Relaxed crystal structures

Ca3ZnMnO6 (R-3c), relaxed in r2SCAN+U:
{"group": "R-3c", "cell": {"a": 9.116, "c": 10.588}, "sites": [["Ca", "18e", 0.3624, 0, 0.25], ["Zn", "6a", 0, 0, 0.25], ["Mn", "6b", 0, 0, 0], ["O", "36f", 0.0248, 0.1787, 0.3924]]}

MnAs2O6 (P-31m), relaxed in r2SCAN+U:
{"group": "P-31m", "cell": {"a": 4.811, "c": 4.711}, "sites": [["Mn", "1a", 0, 0, 0], ["As", "2d", "1/3", "2/3", 0.5], ["O", "6k", 0.369, 0, 0.284]]}

BaMn2O8 (Fddd), relaxed in r2SCAN+U:
{"group": "Fddd", "origin": 1, "cell": {"a": 14.804, "b": 11.91, "c": 7.351}, "sites": [["Ba", "8a", 0, 0, 0], ["Mn", "16f", 0, 0.3025, 0], ["O", "32h", 0.0839, 0.223, 0.0508], ["O", "32h", -0.0253, 0.3789, 0.1689]]}

KMnO4 (I41/a), relaxed in r2SCAN+U:
{"group": "I4_1/a", "origin": 2, "cell": {"a": 5.377, "c": 13.105}, "sites": [["Mn", "4a", 0, 0.25, 0.125], ["K", "4b", 0, 0.25, 0.625], ["O", "16f", 0.0798, 0.0203, 0.1948]]}

Lu2MnO4 (Fd-3m), relaxed in r2SCAN+U:
{"group": "Fd-3m", "origin": 2, "cell": {"a": 9.206}, "sites": [["Mn", "8a", 0.125, 0.125, 0.125], ["Lu", "16d", 0.5, 0.5, 0.5], ["O", "32e", 0.2589, 0.2589, 0.2589]]}

Sr3Mn2O8 (R-3m), relaxed in r2SCAN+U:
{"group": "R-3m", "cell": {"a": 5.523, "c": 20.246}, "sites": [["Sr", "3a", 0, 0, 0], ["Sr", "6c", 0, 0, 0.2044], ["Mn", "6c", 0, 0, 0.4062], ["O", "6c", 0, 0, 0.3238], ["O", "18h", 0.1661, -0.1661, 0.5651]]}

Na2MnO4 (Fddd), relaxed in r2SCAN+U:
{"group": "Fddd", "origin": 2, "cell": {"a": 6.105, "b": 12.492, "c": 9.925}, "sites": [["Mn", "8a", 0.125, 0.125, 0.125], ["Na", "16g", 0.125, 0.125, 0.4379], ["O", "32h", -0.0317, 0.0531, 0.2241]]}

NaCaMnO4 (Fdd2), relaxed in r2SCAN+U:
{"group": "Fdd2", "cell": {"a": 6.181, "b": 12.434, "c": 9.956}, "sites": [["Mn", "8a", 0, 0, 0], ["Na", "8a", 0, 0, 0.3124], ["Ca", "8a", 0, 0, 0.6872], ["O", "16b", 0.1425, 0.0767, -0.1117], ["O", "16b", 0.1703, -0.069, 0.0986]]}

KCaMnO4 (Fdd2), relaxed in r2SCAN+U:
{"group": "Fdd2", "cell": {"a": 6.324, "b": 13.113, "c": 10.152}, "sites": [["Mn", "8a", 0, 0, 0], ["K", "8a", 0, 0, 0.3376], ["Ca", "8a", 0, 0, 0.6955], ["O", "16b", 0.1074, 0.0855, -0.1082], ["O", "16b", 0.1918, -0.052, 0.0925]]}

NaCaMnO4 (Imma), relaxed in r2SCAN+U:
{"group": "Imma", "cell": {"a": 6.025, "b": 6.62, "c": 8.801}, "sites": [["Mn", "4e", 0, 0.25, 0.124], ["Ca", "4b", 0, 0, 0.5], ["Na", "4d", 0.25, 0.25, 0.75], ["O", "8h", 0, 0.0394, 0.2318], ["O", "8i", 0.2321, 0.25, 0.0088]]}

KCaMnO4 (Fdd2), relaxed in r2SCAN:
{"group": "Fdd2", "cell": {"a": 6.322, "b": 13.11, "c": 10.148}, "sites": [["Mn", "8a", 0, 0, 0], ["K", "8a", 0, 0, 0.3376], ["Ca", "8a", 0, 0, 0.6957], ["O", "16b", 0.1075, 0.0855, -0.1077], ["O", "16b", 0.1915, -0.0518, 0.0926]]}

NaCaMnO4 (Fdd2), relaxed in r2SCAN:
{"group": "Fdd2", "cell": {"a": 6.179, "b": 12.432, "c": 9.95}, "sites": [["Mn", "8a", 0, 0, 0], ["Na", "8a", 0, 0, 0.3125], ["Ca", "8a", 0, 0, 0.6874], ["O", "16b", 0.1426, 0.0766, -0.1114], ["O", "16b", 0.17, -0.0688, 0.0987]]}

KCaMnO4 (Cm), relaxed in r2SCAN+U:
{"group": "Cm", "cell": {"a": 10.15, "b": 5.872, "c": 7.12, "beta": 89.22}, "sites": [["Ca", "2a", 0, 0, 0], ["K", "2a", -0.0243, 0, 0.4935], ["Ca", "2a", 0.3758, 0, 0.8332], ["K", "2a", 0.6592, 0, 0.1489], ["Mn", "2a", 0.3215, 0, 0.2772], ["Mn", "2a", 0.666, 0, 0.7113], ["O", "2a", 0.3517, 0, 0.5072], ["O", "2a", 0.1615, 0, 0.2173], ["O", "4b", 0.3911, 0.2194, 0.1539], ["O", "2a", 0.6856, 0, 0.4868], ["O", "2a", 0.8138, 0, 0.8184], ["O", "4b", 0.5706, 0.2218, 0.797]]}

KCaMnO4 (Cmcm), relaxed in r2SCAN+U:
{"group": "Cmcm", "cell": {"a": 5.747, "b": 9.574, "c": 7.552}, "sites": [["Ca", "4a", 0, 0, 0], ["Mn", "4c", 0, 0.3398, 0.25], ["K", "4c", 0, 0.6839, 0.25], ["O", "8f", 0, 0.2331, 0.0756], ["O", "8g", 0.2447, 0.443, 0.25]]}
